Relaxed structures from a DFT study of the gas-phase ligand exchange Ru(C2H5)Cp(CO)2 + AlH3 → RuH(C2H5)(CO)2 + AlH2Cp

They can include metastable forms and fragments. Learned potentials proposed many of the starting structures.

A free molecule (4 C, 6 H, 2 O and 1 Ru atoms, singlet), relaxed in ωB97X-D3(BJ):
13
pbc="F F F"
Ru -0.116 0.471 0.52
C 0.73 -0.243 -1.24
H 0.129 -0.212 -2.156
H 1.752 0.118 -1.428
C 0.66 -1.529 -0.47
H 0.212 -1.405 0.625
H -0.033 -2.278 -0.874
H 1.629 -1.993 -0.233
C -0.878 0.646 2.284
O -1.377 0.743 3.309
C -0.455 2.214 -0.002
O -0.702 3.272 -0.368
H -1.551 0.196 0.033

The reactants' complex (1 Al, 9 C, 13 H, 2 O and 1 Ru atoms, singlet), relaxed in ωB97X-D3(BJ):
26
pbc="F F F"
Ru -0.13 0.127 -0.196
C 2.017 0.265 -0.397
H 2.3 -0.474 -1.163
H 2.306 1.248 -0.799
C 2.785 0.008 0.896
H 2.516 0.725 1.688
H 2.61 -1.003 1.296
H 3.872 0.104 0.727
C 0.213 -2.058 0.19
H 1.182 -2.527 0.025
C -0.215 -1.423 1.398
H 0.348 -1.36 2.327
C -1.54 -0.925 1.176
H -2.155 -0.381 1.892
C -1.917 -1.232 -0.162
H -2.871 -0.999 -0.632
C -0.82 -1.93 -0.775
H -0.796 -2.31 -1.795
C -0.026 0.891 -1.919
O 0.117 1.293 -2.977
C 0.111 1.728 0.76
O 0.315 2.656 1.392
Al -2.377 1.772 -0.701
H -3.144 1.564 0.687
H -1.694 3.192 -0.953
H -3.006 1.049 -1.983

An intermediate (1 Al, 9 C, 13 H, 2 O and 1 Ru atoms, singlet), relaxed in ωB97X-D3(BJ):
26
pbc="F F F"
Ru -0.076 0.943 -0.321
C 1.79 0.428 -1.206
H 1.665 -0.604 -1.584
H 2.005 1.042 -2.097
C 2.99 0.487 -0.261
H 3.158 1.508 0.118
H 2.85 -0.161 0.62
H 3.922 0.165 -0.761
C -0.207 -1.451 0.495
H 0.875 -1.571 0.542
C -1.11 -1.509 1.657
H -0.798 -1.972 2.6
C -2.444 -1.673 1.096
H -3.359 -1.766 1.687
C -2.373 -1.618 -0.276
H -3.218 -1.642 -0.966
C -0.991 -1.481 -0.666
H -0.602 -1.573 -1.68
C -0.844 1.045 -2.07
O -1.308 1.13 -3.108
C 0.466 2.709 -0.357
O 0.838 3.791 -0.375
Al -0.976 0.508 1.893
H -1.67 1.191 0.461
H -1.235 1.159 3.306
H 0.656 0.917 1.255

An intermediate (1 Al, 9 C, 13 H, 2 O and 1 Ru atoms, singlet), relaxed in ωB97X-D3(BJ):
26
pbc="F F F"
Ru 0.02 0.809 -0.26
C 1.99 1.507 -0.568
H 2.039 2.122 -1.483
H 2.247 2.182 0.264
C 3.029 0.391 -0.657
H 3.076 -0.2 0.273
H 2.81 -0.309 -1.479
H 4.041 0.801 -0.831
C -1.755 -2.404 0.77
H -1.544 -3.453 0.992
C -1.616 -1.309 1.727
H -1.833 -1.428 2.794
C -2.035 -0.102 0.989
H -2.28 0.852 1.456
C -2.301 -0.467 -0.334
H -2.731 0.185 -1.095
C -2.12 -1.895 -0.454
H -2.231 -2.463 -1.379
C -0.15 0.621 -2.145
O -0.18 0.486 -3.279
C -0.514 2.627 -0.234
O -0.808 3.73 -0.19
Al 0.342 -0.854 1.497
H 0.455 0.918 1.426
H 1.445 -1.502 2.421
H 0.605 -0.842 -0.222

A free molecule (4 C, 6 H, 2 O and 1 Ru atoms, singlet), relaxed in ωB97X-V:
13
pbc="F F F"
Ru -0.113 0.464 0.512
C 0.74 -0.245 -1.25
H 0.141 -0.213 -2.168
H 1.767 0.11 -1.434
C 0.653 -1.516 -0.465
H 0.186 -1.371 0.63
H -0.041 -2.271 -0.861
H 1.615 -1.984 -0.202
C -0.875 0.628 2.276
O -1.371 0.714 3.304
C -0.451 2.218 -0.003
O -0.701 3.276 -0.365
H -1.549 0.19 0.027
